Relaxed structures: P63/mmc Zr(10-10) on Pnma PdSi(101)

7 cells of Zr(10-10) on 4 of PdSi(101), with [1-21-1] along [1-2-1]; the film is strained by −0.1% and −2.5% in the plane and +1.4% along its normal. The learned potential PET-MAD placed the film on the substrate, for up to three pairs of terminations. DFT then relaxed up to 6 Å on each side of the interface, with the rest of the substrate held and the rest of the film rigid, and the same atoms of each slab alone.

The interface (Pd48Si48Zr70), relaxed in r2SCAN+rVV10:
166
Lattice="6.8223 8.3156 0 -6.8223 8.3156 0 0 0 38.4" pbc="T T F"
Pd -0.858 3.896 6.819
Pd 2.553 3.896 6.819
Pd -5.977 8.047 6.833
Pd -2.566 8.047 6.833
Pd 0.845 8.047 6.833
Pd 4.257 8.047 6.833
Pd -0.858 12.212 6.819
Pd 2.553 12.211 6.819
Si -0.856 1.481 6.895
Si -4.267 9.797 6.895
Si -0.856 9.797 6.895
Si 2.555 9.797 6.895
Si -4.267 6.274 7.434
Si -0.856 6.274 7.434
Si 2.555 6.274 7.434
Si -0.856 14.589 7.434
Si -2.562 4.335 8.367
Si 0.849 4.335 8.367
Si -2.562 12.65 8.367
Si 0.849 12.65 8.367
Si -5.966 9.095 8.954
Si -2.555 9.095 8.954
Si 0.856 9.095 8.954
Si 4.267 9.095 8.954
Pd -0.848 2.489 9.274
Pd -2.561 6.646 9.312
Pd 0.85 6.646 9.312
Pd 4.262 6.646 9.312
Pd -4.26 10.804 9.274
Pd -0.848 10.804 9.274
Pd 2.563 10.804 9.274
Pd 0.85 14.962 9.312
Pd -2.558 4.231 10.826
Pd 0.853 4.231 10.826
Pd -4.265 8.419 10.818
Pd -0.854 8.419 10.818
Pd 2.557 8.419 10.818
Pd 5.968 8.419 10.818
Pd -2.558 12.547 10.826
Pd 0.853 12.547 10.826
Si -4.265 5.993 11.067
Si -0.854 5.993 11.067
Si 2.557 5.992 11.067
Si -0.854 14.308 11.067
Si -0.853 2.482 11.651
Si -4.264 10.798 11.651
Si -0.853 10.798 11.651
Si 2.558 10.797 11.651
Si -5.97 8.829 12.525
Si -2.558 8.829 12.525
Si 0.853 8.829 12.525
Si 4.264 8.829 12.525
Si -2.514 5.311 13.066
Si 0.841 5.287 13.119
Si 4.279 5.33 13.131
Si 0.829 13.611 13.194
Pd -4.262 7.093 13.306
Pd -0.834 7.076 13.35
Pd 2.514 7.081 13.322
Pd 4.29 11.166 13.322
Pd 0.868 2.87 13.385
Pd -2.576 11.197 13.354
Pd 0.847 11.216 13.413
Pd -0.836 15.384 13.398
Pd 2.701 13.009 14.739
Pd -0.899 4.658 14.852
Pd 2.6 4.652 14.901
Pd -2.53 8.796 14.941
Pd 4.197 8.877 14.915
Pd -5.986 8.793 14.991
Pd 0.761 8.844 14.971
Pd -0.986 13.028 14.955
Si -0.892 2.192 15.199
Si -4.277 10.542 15.25
Si -0.912 10.624 15.265
Si 2.524 10.623 15.324
Si -3.993 6.92 15.699
Si 2.524 7.065 15.74
Si -0.884 7.024 15.852
Si -0.948 15.405 15.965
Si 0.898 5.156 16.579
Si -2.549 4.954 16.788
Si -2.624 13.421 16.752
Si -2.812 9.9 17.24
Si 0.858 9.901 17.249
Pd -0.63 3.383 17.295
Pd -5.683 7.151 17.258
Pd 2.117 12.106 17.265
Si 0.694 1.264 17.414
Pd 0.893 7.454 17.472
Pd 4.009 7.753 17.459
Pd -1 11.577 17.509
Pd 2.206 3.237 17.562
Pd -2.547 7.274 17.624
Si 4.974 9.826 18.121
Si 0.281 13.446 18.224
Zr 0.49 5.191 19.325
Zr 3.569 5.795 19.289
Zr -2.516 3.945 19.387
Zr -4.256 8.8 19.391
Zr -1.197 9.49 19.435
Zr -0.584 15.869 19.358
Zr 1.434 11.086 19.656
Zr 0.099 2.193 20.05
Zr -4.774 5.848 20.129
Zr 1.276 8.009 20.28
Zr -3.74 11.518 20.416
Zr -1.821 6.834 20.525
Zr 3.979 9.267 20.505
Zr -0.852 12.769 20.566
Zr 1.988 5.608 22.129
Zr -5.837 8.04 22.108
Zr -0.918 4.357 22.154
Zr 4.857 6.831 22.209
Zr 2.929 11.657 22.233
Zr -2.868 9.175 22.259
Zr 0.005 10.304 22.263
Zr 1.523 2.645 23.173
Zr -3.354 6.229 23.202
Zr -0.43 7.367 23.202
Zr 2.477 8.618 23.227
Zr 5.406 9.777 23.202
Zr 0.528 13.369 23.207
Zr -2.41 12.188 23.258
Zr -2.394 3.849 25.021
Zr 0.53 5.037 25.021
Zr 3.454 6.225 25.021
Zr -4.343 8.601 25.021
Zr -1.419 9.788 25.021
Zr 1.505 10.976 25.021
Zr -0.445 15.728 25.021
Zr 0.042 2.066 26.04
Zr -1.907 6.818 26.04
Zr 1.016 8.006 26.04
Zr 3.94 9.194 26.04
Zr -3.857 11.57 26.04
Zr -0.933 12.757 26.04
Zr 1.991 13.945 26.04
Zr -0.935 4.444 27.841
Zr 1.989 5.632 27.841
Zr 4.913 6.82 27.841
Zr -5.808 8.008 27.841
Zr -2.884 9.196 27.841
Zr 0.04 10.384 27.841
Zr 2.964 11.572 27.841
Zr 1.501 2.66 28.861
Zr -3.372 6.224 28.861
Zr -0.448 7.412 28.861
Zr 2.476 8.6 28.861
Zr 5.4 9.788 28.861
Zr -2.397 12.164 28.861
Zr 0.526 13.352 28.861
Zr -2.401 3.842 30.606
Zr 0.522 5.03 30.606
Zr 3.446 6.218 30.606
Zr -4.351 8.594 30.606
Zr -1.427 9.781 30.606
Zr 1.497 10.969 30.606
Zr -0.452 15.721 30.606
Zr 0.034 2.058 31.597
Zr -1.916 6.809 31.597
Zr 1.008 7.997 31.597
Zr 3.932 9.185 31.597
Zr -3.865 11.561 31.597
Zr -0.941 12.749 31.597
Zr 1.983 13.937 31.597

The strained slab of P63/mmc Zr(10-10) alone (Zr70), relaxed in r2SCAN+rVV10:
70
Lattice="6.8223 8.3156 0 -6.8223 8.3156 0 0 0 25.6" pbc="T T F"
Zr -2.393 3.828 6.734
Zr 0.515 5.016 6.732
Zr 3.455 6.202 6.733
Zr -4.352 8.579 6.734
Zr -1.425 9.768 6.732
Zr 1.489 10.954 6.732
Zr -0.457 15.707 6.729
Zr 0.035 2.051 7.677
Zr -1.916 6.806 7.677
Zr 1.008 7.994 7.678
Zr 3.931 9.183 7.678
Zr -3.866 11.559 7.679
Zr -0.942 12.747 7.676
Zr 1.981 13.935 7.679
Zr -0.948 4.43 9.468
Zr 1.976 5.62 9.467
Zr 4.9 6.809 9.47
Zr -5.822 7.994 9.47
Zr -2.898 9.183 9.467
Zr 0.026 10.371 9.468
Zr 2.95 11.559 9.466
Zr 1.489 2.651 10.501
Zr -3.385 6.215 10.5
Zr -0.461 7.403 10.5
Zr 2.462 8.591 10.501
Zr 5.386 9.779 10.5
Zr -2.411 12.155 10.5
Zr 0.514 13.342 10.501
Zr -2.406 3.838 12.301
Zr 0.518 5.026 12.301
Zr 3.442 6.214 12.301
Zr -4.355 8.59 12.301
Zr -1.432 9.777 12.301
Zr 1.492 10.965 12.301
Zr -0.457 15.717 12.301
Zr 0.03 2.055 13.32
Zr -1.92 6.807 13.32
Zr 1.004 7.995 13.32
Zr 3.928 9.183 13.32
Zr -3.869 11.559 13.32
Zr -0.945 12.746 13.32
Zr 1.979 13.934 13.32
Zr -0.947 4.433 15.121
Zr 1.977 5.621 15.121
Zr 4.901 6.809 15.121
Zr -5.82 7.997 15.121
Zr -2.896 9.185 15.121
Zr 0.027 10.373 15.121
Zr 2.951 11.561 15.121
Zr 1.489 2.649 16.141
Zr -3.384 6.213 16.141
Zr -0.46 7.401 16.141
Zr 2.464 8.589 16.141
Zr 5.387 9.777 16.141
Zr -2.409 12.153 16.141
Zr 0.514 13.341 16.141
Zr -2.414 3.831 17.886
Zr 0.51 5.019 17.886
Zr 3.434 6.207 17.886
Zr -4.363 8.583 17.886
Zr -1.439 9.77 17.886
Zr 1.485 10.958 17.886
Zr -0.464 15.71 17.886
Zr 0.022 2.047 18.877
Zr -1.928 6.798 18.877
Zr 0.996 7.986 18.877
Zr 3.92 9.174 18.877
Zr -3.877 11.55 18.877
Zr -0.953 12.738 18.877
Zr 1.971 13.926 18.877
